Relaxed crystal structures

Sc4GeTe4 (C2/m), relaxed in r2SCAN+rVV10:
{"group": "C2/m", "cell": {"a": 13.596, "b": 4.059, "c": 10.013, "beta": 120.19}, "sites": [["Sc", "4i", 0.1911, 0, 0.2891], ["Sc", "4i", 0.4105, 0, 0.0923], ["Ge", "2a", 0, 0, 0], ["Te", "4i", 0.1949, 0, 0.799], ["Te", "4i", 0.3987, 0, 0.5968]]}

Rb2CdSiTe4 (I-42m), relaxed in r2SCAN+rVV10:
{"group": "I-42m", "cell": {"a": 8.746, "c": 7.229}, "sites": [["Rb", "4c", 0, 0.5, 0], ["Cd", "2a", 0, 0, 0], ["Si", "2b", 0, 0, 0.5], ["Te", "8i", 0.162, 0.162, 0.2824]]}

Tm2InTe (Cmcm), relaxed in r2SCAN+rVV10:
{"group": "Cmcm", "cell": {"a": 4.382, "b": 23.186, "c": 4.231}, "sites": [["Tm", "4c", 0, 0.0638, 0.25], ["Tm", "4c", 0, 0.3264, 0.25], ["In", "4c", 0, 0.4567, 0.25], ["Te", "4c", 0, 0.1936, 0.25]]}

Tm2InTe (P4/mmm), relaxed in r2SCAN+rVV10:
{"group": "P4/mmm", "cell": {"a": 3.592, "c": 7.996}, "sites": [["Tm", "2h", 0.5, 0.5, 0.2589], ["In", "1a", 0, 0, 0], ["Te", "1b", 0, 0, 0.5]]}

SbSiTe3 (R-3), relaxed in r2SCAN+rVV10:
{"group": "R-3", "cell": {"a": 7.204, "c": 21.642}, "sites": [["Sb", "6c", 0, 0, 0.1666], ["Si", "6c", 0, 0, 0.4468], ["Te", "18f", -0.0001, 0.3321, 0.5904]]}

Rb2MgSiTe4 (I-42m), relaxed in r2SCAN+rVV10:
{"group": "I-42m", "cell": {"a": 8.775, "c": 7.129}, "sites": [["Rb", "4c", 0, 0.5, 0], ["Mg", "2a", 0, 0, 0], ["Si", "2b", 0, 0, 0.5], ["Te", "8i", 0.161, 0.161, 0.2791]]}
